Relaxed surfaces of Zr3Ni4Si4 (Immm)

Miller indices refer to the conventional cell with roughly a = 3.9 Å, b = 6.3 Å, c = 12.8 Å. A slab's termination, or an adsorbate's site, needn't be the most stable one. Unless it was free, the lattice is the bulk crystal's, which may come from another functional.

A (121) slab (20 Ni, 20 Si and 15 Zr atoms), relaxed in r2SCAN:
55
Lattice="7.3529 0 0 -2.5751 8.7855 0 0 0 25.9859" pbc="T T F"
Ni 1.878 7.917 7.736
Si 5.014 1.291 7.768
Si 1.398 2.462 7.809
Zr 0.887 5.081 7.982
Ni -0.814 2.991 8.095
Si 3.435 6.368 8.219
Zr 0.026 0.117 8.328
Ni -1.687 5.763 8.421
Zr 3.776 3.644 8.503
Ni 2.934 1.017 8.742
Si -0.223 7.506 8.657
Ni 5.366 1.868 9.996
Si 6.051 4.127 10.027
Si 2.382 5.231 10.289
Zr 2.011 7.986 10.274
Ni 0.157 5.93 10.427
Zr 1.029 2.847 10.572
Ni -0.67 8.549 10.745
Zr 4.791 6.49 10.847
Si 7.013 0.479 10.909
Si 3.339 1.572 11.08
Ni 4.013 3.832 11.231
Ni -0.976 4.688 12.31
Si -0.325 6.941 12.48
Zr 5.58 2.032 12.701
Si 3.378 8.033 12.743
Ni 1.135 8.751 12.812
Zr 2.023 5.672 12.993
Ni 2.912 2.594 13.174
Si 0.668 3.312 13.243
Zr 1.041 0.528 13.285
Si 4.371 4.403 13.506
Ni 5.022 6.657 13.676
Ni 0.033 7.513 14.755
Si 3.283 0.988 14.906
Si -0.392 2.08 15.076
Zr -0.745 4.855 15.139
Ni 4.716 2.796 15.241
Zr 3.017 8.498 15.414
Ni 3.889 5.415 15.559
Zr 2.035 3.359 15.712
Si 1.664 6.114 15.697
Ni 1.256 0.691 15.99
Si -2.004 7.218 15.959
Ni 3.687 1.543 17.244
Si 4.269 3.839 17.329
Zr 0.271 7.701 17.483
Ni -1.62 5.582 17.565
Zr 6.595 2.442 17.658
Si 0.611 4.977 17.767
Ni 4.86 8.354 17.891
Zr 3.159 6.264 18.004
Si 5.223 0.098 18.177
Si 1.607 1.269 18.218
Ni 2.169 3.428 18.25

A (114) slab (20 Ni, 20 Si and 15 Zr atoms), relaxed in r2SCAN:
55
Lattice="7.4423 0 0 0.2764 9.151 0 0 0 25.9983" pbc="T T F"
Si 0.869 7.195 7.951
Si 0.064 1.819 8.091
Ni 3.926 4.609 8.161
Zr 1.133 4.338 8.394
Ni 5.326 0.902 8.544
Ni 5.921 3.433 8.495
Zr 5.743 6.735 8.55
Zr 2.913 9.136 8.468
Si 3.752 2.457 8.699
Si 2.991 6.473 8.722
Ni 0.333 9.032 9.332
Ni 1.684 2.128 9.838
Si 6.414 4.823 10.23
Si 5.686 8.654 10.369
Ni 3.775 1.172 10.731
Zr 6.465 2.052 10.717
Zr 3.704 4.389 10.733
Zr 1.015 6.679 10.717
Ni 3.606 7.625 10.723
Si 1.692 0.128 11.056
Si 1.061 3.932 11.156
Ni 5.78 6.643 11.608
Ni 7.345 8.883 12.077
Si 4.392 2.475 12.551
Si 3.72 6.296 12.682
Zr 1.722 2.017 12.999
Zr 6.432 4.321 12.999
Ni 1.647 5.225 13.004
Ni 2.074 7.96 12.994
Zr 4.732 8.864 12.999
Si 7.443 6.889 13.316
Si 6.495 1.559 13.447
Ni 3.818 4.302 13.921
Ni 5.384 6.542 14.391
Si 2.384 0.102 14.842
Si 1.753 3.906 14.942
Zr 4.422 1.982 15.282
Ni 7.112 2.862 15.267
Ni 7.558 5.56 15.275
Zr 2.706 6.506 15.281
Zr 7.459 8.796 15.266
Si 5.477 4.532 15.629
Si 4.749 8.362 15.768
Ni 1.76 1.906 16.161
Ni 3.389 4.154 16.666
Si 7.135 1.577 17.299
Si 0.73 6.712 17.277
Zr 5.42 6.451 17.449
Ni 4.966 0.601 17.503
Ni 5.561 3.132 17.455
Zr 0.808 4.049 17.53
Zr 2.588 8.847 17.604
Ni 7.238 8.576 17.838
Si 3.381 2.215 17.907
Si 2.852 5.99 18.047

A (015) slab (20 Ni, 20 Si and 15 Zr atoms), relaxed in r2SCAN:
55
Lattice="3.8569 0 0 1.9284 17.1295 0 0 0 25.9111" pbc="T T F"
Si 1.928 15.88 7.584
Ni 1.928 9.77 7.755
Zr 1.928 4.499 7.98
Si 1.928 7.49 8.043
Zr 1.928 0.488 8.328
Ni 3.857 6.228 8.333
Si 3.857 10.937 8.272
Zr 3.857 14.177 8.481
Ni 1.928 12.148 8.599
Si 3.857 2.5 8.759
Ni 3.857 8.574 8.907
Si 3.857 4.653 9.919
Ni 1.928 15.745 9.925
Zr 1.928 10.119 10.26
Ni 3.857 12.095 10.437
Si 1.928 13.495 10.425
Zr 1.928 6.492 10.647
Ni 3.857 0.995 10.69
Si 3.857 16.758 10.838
Zr 1.928 2.91 10.859
Si 3.857 8.334 11.247
Ni 3.857 14.452 11.339
Ni 3.857 4.51 12.211
Si 3.857 10.618 12.237
Zr 1.928 16.032 12.686
Ni 1.928 0.873 12.836
Si 3.857 2.223 12.756
Zr 1.928 12.434 12.956
Ni 3.857 6.864 13.075
Si 1.928 5.514 13.155
Zr 1.928 8.835 13.225
Ni 1.928 3.228 13.7
Si 3.857 14.249 13.674
Ni 3.857 10.415 14.573
Si 3.857 16.533 14.664
Zr 3.857 4.828 15.052
Si 3.857 8.109 15.073
Ni 1.928 6.742 15.221
Zr 3.857 1.245 15.264
Si 1.928 11.373 15.486
Ni 3.857 12.772 15.474
Zr 1.928 14.749 15.651
Si 1.928 3.085 15.992
Ni 1.928 9.122 15.986
Ni 3.857 16.293 17.005
Si 1.928 5.238 17.152
Ni 1.928 12.719 17.312
Zr 3.857 10.69 17.43
Ni 1.928 1.51 17.578
Zr 3.857 7.249 17.583
Si 3.857 13.93 17.64
Si 3.857 0.248 17.868
Zr 3.857 3.239 17.931
Ni 1.928 15.097 18.156
Si 1.928 8.987 18.327

A (001) slab (8 Ni, 8 Si and 6 Zr atoms), relaxed in r2SCAN with the first 8 atoms held:
22
Lattice="3.8569 0 0 0 6.3649 0 0 0 26.0739" pbc="T T F"
Si 1.928 3.182 11.129
Ni 0 1.918 11.6
Ni 0 4.447 11.6
Zr 1.928 0 12.232
Si 0 1.234 13.842
Zr 1.928 3.182 13.842
Si 0 5.131 13.842
Zr 1.928 0 15.452
Si 1.928 1.931 7.486
Si 1.928 4.434 7.486
Zr 0 0 7.575
Zr 0 3.182 9.001
Ni 1.928 1.266 9.765
Ni 1.928 5.099 9.765
Si 0 0 10.261
Ni 0 1.912 16.087
Ni 0 4.453 16.087
Si 1.928 3.182 16.528
Si 0 0 17.652
Ni 1.928 1.298 17.81
Ni 1.928 5.067 17.81
Zr 0 3.182 18.48

A (101) slab (24 Ni, 24 Si and 18 Zr atoms), relaxed in r2SCAN:
66
Lattice="7.3529 0 0 -1.8433 11.4757 0 0 0 26.0701" pbc="T T F"
Zr 7.102 0.123 7.923
Zr 2.859 2.111 8.086
Zr 5.594 7.896 8.109
Si 0.459 10.44 8.178
Si 5.256 4.498 8.268
Ni 4.367 0.043 8.793
Ni 5.465 2.266 8.799
Ni -0.283 5.768 8.883
Ni 0.802 8.146 8.867
Si 1.491 4.308 9.183
Si 3.049 7.63 9.163
Si 0.386 2.184 9.28
Si 4.047 9.815 9.278
Ni 4.745 6.178 9.945
Ni 1.941 0.481 9.999
Ni 3.687 3.878 9.957
Ni -1.014 9.684 9.963
Si 4.007 1.591 10.458
Si -0.606 7.367 10.479
Zr 1.693 9.744 10.698
Zr 6.361 4.048 10.768
Zr 6.378 0.465 11.139
Zr 1.748 6.227 11.209
Zr 1.759 2.742 11.633
Zr 4.457 8.395 11.624
Si 4.095 5.092 11.962
Si -0.5 10.827 11.982
Ni 3.344 0.518 12.404
Ni 4.449 2.789 12.406
Ni 6.103 6.261 12.425
Ni -0.161 8.547 12.419
Si 6.681 2.461 13.007
Si 3.16 10.443 13.011
Si 0.392 4.733 13.063
Si 2.07 8.227 13.06
Ni 0.97 0.934 13.645
Ni 2.624 4.405 13.664
Ni 3.729 6.677 13.666
Ni 5.391 10.123 13.651
Si 2.978 2.103 14.108
Si 5.73 7.843 14.088
Zr 5.314 4.453 14.437
Zr 0.773 10.275 14.446
Zr 5.325 0.967 14.861
Zr 0.695 6.73 14.931
Zr 0.713 3.146 15.303
Zr 3.537 8.927 15.372
Si 3.066 5.604 15.612
Si -1.517 11.304 15.591
Ni 2.328 1.017 16.125
Ni 3.386 3.317 16.113
Ni 5.132 6.714 16.071
Ni -1.11 8.986 16.107
Si -0.665 5.011 16.79
Si 1.183 8.855 16.792
Si 5.582 2.887 16.887
Si 2.181 11.041 16.907
Ni 0.003 1.427 17.188
Ni 4.427 10.524 17.203
Ni 1.608 4.929 17.272
Ni 2.706 7.151 17.277
Si 1.817 2.697 17.802
Si 4.771 8.23 17.892
Zr 4.214 5.084 17.984
Zr -0.364 10.775 17.961
Zr -0.028 7.072 18.147

A (011) slab (8 Ni, 8 Si and 6 Zr atoms), relaxed in r2SCAN:
22
Lattice="3.8569 0 0 1.9284 7.0956 0 0 0 24.9605" pbc="T T F"
Zr 3.857 0.015 7.581
Si 1.928 1.861 7.754
Ni 1.928 4.102 7.857
Si 3.857 5.317 8.348
Ni 1.928 0.248 9.528
Zr 3.857 2.824 9.507
Ni 1.928 5.497 9.809
Si 3.857 0.456 10.874
Si 1.928 3.735 11.367
Ni 1.928 1.43 11.768
Zr 3.857 5.718 11.76
Ni 3.857 0.039 13.193
Zr 3.857 2.846 13.201
Si 1.928 4.83 13.594
Si 1.928 1.012 14.087
Ni 1.928 3.067 15.152
Ni 3.857 1.221 15.432
Zr 3.857 5.74 15.454
Si 3.857 3.247 16.612
Ni 1.928 4.463 17.103
Si 1.928 6.704 17.207
Zr 1.928 1.454 17.379

A (105) slab (40 Ni, 40 Si and 30 Zr atoms), relaxed in r2SCAN:
110
Lattice="6.3649 0 0 0 23.0816 0 0 0 25.597" pbc="T T F"
Si 3.182 16.338 7.684
Zr 0 0.08 7.805
Si 0 4.711 7.795
Zr 3.182 18.941 8.288
Zr 0 7.353 8.353
Ni 1.233 2.85 8.496
Ni 5.132 2.85 8.496
Ni 1.947 14.53 8.462
Ni 4.417 14.53 8.462
Si 1.927 21.468 8.458
Si 4.438 21.468 8.458
Si 1.201 9.853 8.552
Si 5.163 9.853 8.552
Zr 0 12.391 8.841
Zr 3.182 0.838 8.914
Ni 1.908 5.444 8.947
Ni 4.457 5.444 8.947
Ni 1.274 17.038 8.878
Ni 5.091 17.038 8.878
Si 3.182 3.571 9.349
Si 0 15.152 9.323
Si 3.182 12.932 9.548
Zr 3.182 8.214 9.608
Zr 0 19.861 9.604
Si 0 1.523 9.905
Ni 1.894 11.178 10.373
Ni 4.471 11.178 10.373
Zr 3.182 15.738 10.387
Zr 0 4.211 10.503
Ni 1.271 22.696 10.469
Ni 5.094 22.696 10.469
Si 1.235 6.706 10.721
Si 5.13 6.706 10.721
Si 1.943 18.275 10.652
Si 4.422 18.275 10.652
Ni 1.266 13.753 10.858
Ni 5.099 13.753 10.858
Zr 3.182 20.769 10.922
Ni 1.945 2.288 10.999
Ni 4.42 2.288 10.999
Zr 0 9.181 11.005
Si 3.182 0.39 11.635
Si 0 11.912 11.572
Zr 0 16.616 11.693
Zr 3.182 5.071 11.762
Si 3.182 9.804 11.82
Si 0 21.344 11.902
Zr 3.182 12.52 12.434
Ni 1.271 19.477 12.532
Ni 5.094 19.477 12.532
Zr 0 0.997 12.578
Ni 1.918 7.945 12.558
Ni 4.447 7.945 12.558
Si 1.933 15.005 12.733
Si 4.431 15.005 12.733
Si 1.249 3.506 12.864
Si 5.116 3.506 12.864
Ni 1.265 10.566 13.039
Ni 5.1 10.566 13.039
Zr 3.182 17.514 13.019
Ni 1.911 22.115 13.065
Ni 4.454 22.115 13.065
Zr 0 5.991 13.163
Si 3.182 20.248 13.695
Si 0 8.706 13.777
Zr 0 13.44 13.835
Zr 3.182 1.895 13.904
Si 3.182 6.599 14.025
Si 0 18.12 13.962
Zr 3.182 9.33 14.592
Ni 1.238 16.222 14.598
Ni 5.127 16.222 14.598
Ni 1.917 4.758 14.739
Ni 4.448 4.758 14.739
Zr 0 20.823 14.675
Si 1.24 0.235 14.945
Si 5.125 0.235 14.945
Si 1.948 11.804 14.876
Si 4.417 11.804 14.876
Zr 3.182 14.3 15.094
Ni 1.912 18.896 15.128
Ni 4.453 18.896 15.128
Zr 0 2.772 15.21
Ni 1.289 7.332 15.224
Ni 5.076 7.332 15.224
Si 3.182 16.988 15.693
Si 0 5.578 16.049
Zr 0 10.297 15.989
Zr 3.182 21.732 15.993
Si 0 14.939 16.248
Si 3.182 3.359 16.274
Ni 1.274 13.066 16.65
Ni 5.091 13.066 16.65
Ni 1.909 1.473 16.719
Ni 4.456 1.473 16.719
Zr 0 17.673 16.683
Zr 3.182 6.119 16.756
Si 1.981 8.658 17.045
Si 4.384 8.658 17.045
Ni 1.235 3.981 17.135
Ni 5.13 3.981 17.135
Ni 1.949 15.66 17.101
Ni 4.416 15.66 17.101
Si 1.255 20.125 17.139
Si 5.109 20.125 17.139
Zr 3.182 11.157 17.244
Zr 0 22.651 17.309
Si 3.182 13.8 17.802
Zr 3.182 18.431 17.792
Si 0 2.173 17.913

A (017) slab (24 Ni, 24 Si and 18 Zr atoms), relaxed in r2SCAN with the first 28 atoms held:
66
Lattice="3.8569 0 0 1.9284 23.1623 0 0 0 25.9229" pbc="T T F"
Zr 1.928 10.948 10.842
Ni 3.857 12.965 10.759
Si 3.857 5.572 10.985
Zr 1.928 7.446 11.519
Ni 3.857 15.398 11.452
Ni 1.928 22.656 11.586
Si 3.857 9.32 12.052
Zr 1.928 3.945 12.196
Ni 3.857 1.927 12.278
Si 1.928 0.582 12.385
Si 1.928 20.432 12.395
Ni 3.857 19.087 12.502
Zr 1.928 17.069 12.585
Si 3.857 11.694 12.728
Ni 3.857 21.52 13.195
Ni 3.857 5.616 13.328
Zr 1.928 13.568 13.262
Si 3.857 15.442 13.795
Zr 1.928 10.066 13.938
Ni 3.857 8.049 14.021
Si 3.857 3.392 14.138
Si 1.928 6.703 14.128
Ni 1.928 2.046 14.245
Zr 3.857 0.029 14.327
Si 3.857 17.816 14.471
Ni 1.928 4.479 14.938
Zr 1.928 19.689 15.004
Ni 3.857 11.738 15.071
Si 1.928 16.433 7.552
Zr 3.857 18.282 8.102
Ni 1.928 10.367 8.372
Si 1.928 20.196 8.531
Zr 3.857 14.829 8.612
Si 1.928 8.135 8.841
Si 3.857 11.573 8.775
Ni 1.928 12.811 8.961
Zr 1.928 5.154 9.096
Ni 3.857 6.913 9.225
Si 1.928 22.628 9.212
Ni 3.857 9.295 9.669
Zr 1.928 1.273 9.855
Ni 1.928 16.538 9.891
Si 3.857 3.262 10.169
Zr 3.857 21.003 10.333
Si 1.928 14.349 10.625
Ni 1.928 18.971 10.561
Si 3.857 17.614 10.698
Si 3.857 21.598 15.502
Ni 3.857 14.161 15.734
Zr 1.928 16.17 15.693
Ni 1.928 8.249 15.829
Si 1.928 12.819 15.821
Zr 3.857 6.146 16.141
Si 3.857 9.48 16.064
Si 1.928 0.716 16.364
Ni 1.928 10.683 16.561
Zr 3.857 2.732 16.68
Ni 3.857 17.802 16.868
Si 1.928 4.547 17.262
Ni 3.857 20.203 17.256
Zr 1.928 21.964 17.405
Ni 1.928 14.219 17.57
Zr 3.857 12.303 17.717
Si 1.928 18.958 17.665
Si 3.857 15.503 17.754
Ni 1.928 16.705 18.153

A (101) slab (12 Ni, 12 Si and 9 Zr atoms), relaxed in r2SCAN with the first 13 atoms held:
33
Lattice="6.3649 0 0 -3.1825 6.6286 0 0 0 25.6018" pbc="T T F"
Zr 0 3.966 10.722
Zr 3.182 5.506 11.19
Zr 3.182 0.418 11.658
Si 0 1.473 11.979
Ni 1.918 2.801 12.383
Ni 4.447 2.801 12.383
Si -1.234 4.945 13.035
Si 1.234 4.945 13.035
Ni 1.265 0.461 13.687
Ni 5.1 0.461 13.687
Si 3.182 1.789 14.091
Zr 0 2.844 14.412
Zr 3.182 4.384 14.88
Zr 3.182 6.418 7.84
Zr 3.182 1.648 8.094
Si 0 2.583 8.178
Ni 1.934 3.915 8.778
Ni 4.431 3.915 8.778
Si -1.172 6.062 9.321
Si 1.172 6.062 9.321
Ni 1.259 1.585 9.99
Ni 5.106 1.585 9.99
Si 3.182 2.916 10.44
Zr 0 5.91 15.326
Si 0 0.367 15.607
Ni 1.913 1.687 16.111
Ni 4.452 1.687 16.111
Si -1.22 3.822 16.85
Si 1.22 3.822 16.85
Ni -1.884 6.023 17.179
Ni 1.884 6.023 17.179
Si 3.182 0.574 17.803
Zr 0 1.631 17.969

A (100) slab (24 Ni, 24 Si and 18 Zr atoms), relaxed in r2SCAN:
66
Lattice="6.3649 0 0 0 12.6837 0 0 0 24.6422" pbc="T T F"
Si 1.981 0 7.392
Si 4.384 0 7.392
Si 3.182 3.629 7.4
Si 3.182 9.055 7.4
Zr 0 4.685 7.529
Zr 0 7.999 7.529
Ni 1.306 2.204 7.727
Ni 5.058 2.204 7.727
Zr 3.182 6.342 7.669
Ni 1.306 10.48 7.727
Ni 5.058 10.48 7.727
Zr 0 0 9.317
Zr 3.182 1.621 9.4
Ni 1.921 4.132 9.407
Ni 4.444 4.132 9.407
Si 1.216 6.342 9.41
Si 5.149 6.342 9.41
Ni 1.921 8.552 9.407
Ni 4.444 8.552 9.407
Zr 3.182 11.063 9.4
Si 0 2.749 9.482
Si 0 9.935 9.482
Si 1.938 0 11.33
Si 4.427 0 11.33
Si 3.182 3.625 11.343
Zr 3.182 6.342 11.345
Si 3.182 9.059 11.343
Ni 1.264 2.245 11.37
Ni 5.101 2.245 11.37
Zr 0 4.752 11.373
Zr 0 7.932 11.373
Ni 1.264 10.439 11.37
Ni 5.101 10.439 11.37
Zr 0 0 13.297
Zr 3.182 1.59 13.269
Si 0 2.717 13.299
Ni 1.919 4.097 13.272
Ni 4.446 4.097 13.272
Si 1.245 6.342 13.312
Si 5.12 6.342 13.312
Ni 1.919 8.587 13.272
Ni 4.446 8.587 13.272
Si 0 9.967 13.299
Zr 3.182 11.093 13.269
Si 1.966 0 15.232
Si 4.399 0 15.232
Ni 1.261 2.21 15.235
Ni 5.104 2.21 15.235
Si 3.182 3.593 15.16
Zr 0 4.721 15.242
Zr 0 7.963 15.242
Si 3.182 9.091 15.16
Ni 1.261 10.474 15.235
Ni 5.104 10.474 15.235
Zr 3.182 6.342 15.325
Ni 1.876 4.138 16.915
Ni 4.489 4.138 16.915
Ni 1.876 8.545 16.915
Ni 4.489 8.545 16.915
Zr 0 0 16.973
Zr 3.182 1.657 17.113
Zr 3.182 11.027 17.113
Si 0 2.713 17.242
Si 0 9.971 17.242
Si 1.202 6.342 17.251
Si 5.163 6.342 17.251

A (211) slab (24 Ni, 24 Si and 18 Zr atoms), relaxed in r2SCAN:
66
Lattice="7.3529 0 0 0.8318 11.593 0 0 0 25.5032" pbc="T T F"
Si 3.169 7.534 7.649
Zr 7.528 3.539 7.666
Ni 1.647 5.897 7.82
Si 6.037 10.053 7.913
Ni 5.285 7.969 8.307
Zr 7.287 0.03 8.427
Si 2.372 1.285 8.476
Ni 2.722 3.626 8.479
Si 4.962 4.174 8.528
Zr 0.746 8.122 8.77
Ni 6.588 5.782 8.894
Ni 4.407 0.302 9.271
Si 5.934 2.077 9.332
Zr 3.601 9.706 9.283
Si 1.242 4.84 9.727
Ni 0.86 2.513 9.982
Zr 3.605 6.15 10.039
Ni 6.289 9.779 10.191
Si 5.964 7.448 10.423
Si 1.179 10.244 10.593
Ni 1.975 0.375 10.664
Zr 3.573 2.631 10.668
Zr 6.313 4.225 11.115
Ni 0.621 6.522 11.193
Si 2.243 8.177 11.266
Si 4.821 11.015 11.435
Zr 6.348 0.726 11.789
Ni 4.47 8.683 11.786
Ni 1.685 4.34 11.926
Si 1.346 2.026 12.231
Si 3.91 4.84 12.416
Ni 5.551 6.512 12.531
Zr 7.17 8.798 12.543
Ni 3.365 1.07 12.972
Zr 2.578 10.377 12.96
Si 5.007 2.742 13.088
Si 7.571 5.556 13.272
Ni 7.231 3.241 13.578
Zr 2.568 6.856 13.714
Ni 5.278 10.492 13.717
Si 4.927 8.16 14.068
Si 7.505 10.998 14.237
Ni 0.943 1.06 14.31
Zr 2.604 3.357 14.388
Zr 5.344 4.951 14.835
Ni 6.941 7.207 14.839
Si 1.217 8.931 14.91
Si 2.952 0.134 15.08
Ni 3.459 9.396 15.312
Zr 5.311 1.432 15.464
Ni 0.704 5.069 15.521
Si 0.321 2.742 15.776
Si 2.982 5.504 16.171
Ni 4.509 7.28 16.232
Zr 6.147 9.468 16.22
Ni 2.329 1.8 16.609
Zr 1.649 11.053 16.733
Si 3.954 3.408 16.975
Ni 6.194 3.956 17.024
Si 6.544 6.297 17.027
Zr 1.629 7.552 17.076
Ni 4.463 11.206 17.196
Si 3.711 9.122 17.59
Ni 7.269 1.684 17.683
Zr 1.389 4.043 17.837
Si 5.747 0.048 17.854

A (132) slab (24 Ni, 24 Si and 18 Zr atoms), relaxed in r2SCAN:
66
Lattice="7.3529 0 0 -1.5635 11.869 0 0 0 25.5236" pbc="T T F"
Si 2.423 9.784 7.624
Si -1.194 10.933 7.556
Ni 4.003 11.39 7.732
Zr 2.724 0.327 7.966
Ni 1.868 7.657 8.064
Zr 4.797 8.71 8.427
Ni 0.383 9.714 8.683
Zr 0.902 4.966 8.865
Si 3.446 6.256 8.865
Si -0.24 7.44 9.059
Si 1.377 2.329 9.199
Ni 5.674 5.664 9.171
Si 5.001 1.192 9.258
Ni 6.532 3.003 9.392
Zr 3.778 3.624 9.642
Ni 2.753 10.798 9.718
Zr -0.004 0.097 10.048
Ni 2.989 1.109 10.526
Zr 2.002 8.239 10.531
Si 0.738 10.744 10.846
Ni -0.681 8.904 10.865
Si 4.435 9.637 10.878
Si 6.026 4.404 11.101
Si 2.392 5.542 11.111
Ni 0.16 6.231 11.104
Ni 5.343 2.163 11.434
Zr 4.793 6.901 11.395
Zr 1.034 3.261 11.846
Ni 4.014 4.369 12.312
Zr 3.003 11.517 12.32
Si 7.006 1.008 12.605
Si 3.35 2.127 12.644
Ni 1.896 0.284 12.682
Ni 1.139 9.515 12.841
Si -0.315 7.673 12.879
Si 3.382 8.791 12.919
Ni 6.373 5.431 13.211
Zr 5.821 10.152 13.203
Zr 2 6.539 13.678
Zr 5.594 2.899 14.128
Ni 5.044 7.636 14.09
Ni 2.874 3.568 14.419
Si 0.643 4.258 14.412
Si 4.362 5.396 14.422
Si 5.952 0.162 14.646
Ni 3.715 0.895 14.659
Si 0.733 10.924 14.678
Zr 1.033 1.56 14.992
Ni 0.046 8.69 14.997
Zr 3.039 9.703 15.476
Ni -1.282 10.871 15.806
Zr -0.744 6.175 15.882
Ni 3.856 6.797 16.132
Si 1.658 7.471 16.325
Si 5.386 8.608 16.266
Ni 4.714 4.135 16.352
Si 3.274 2.359 16.465
Si -0.411 3.544 16.659
Zr 2.132 4.834 16.659
Ni 2.651 0.085 16.841
Zr 5.59 1.089 17.097
Ni 1.167 2.143 17.459
Zr 0.311 9.472 17.558
Ni 4.821 10.279 17.791
Si 0.612 0.016 17.9
Si 2.665 10.736 17.967
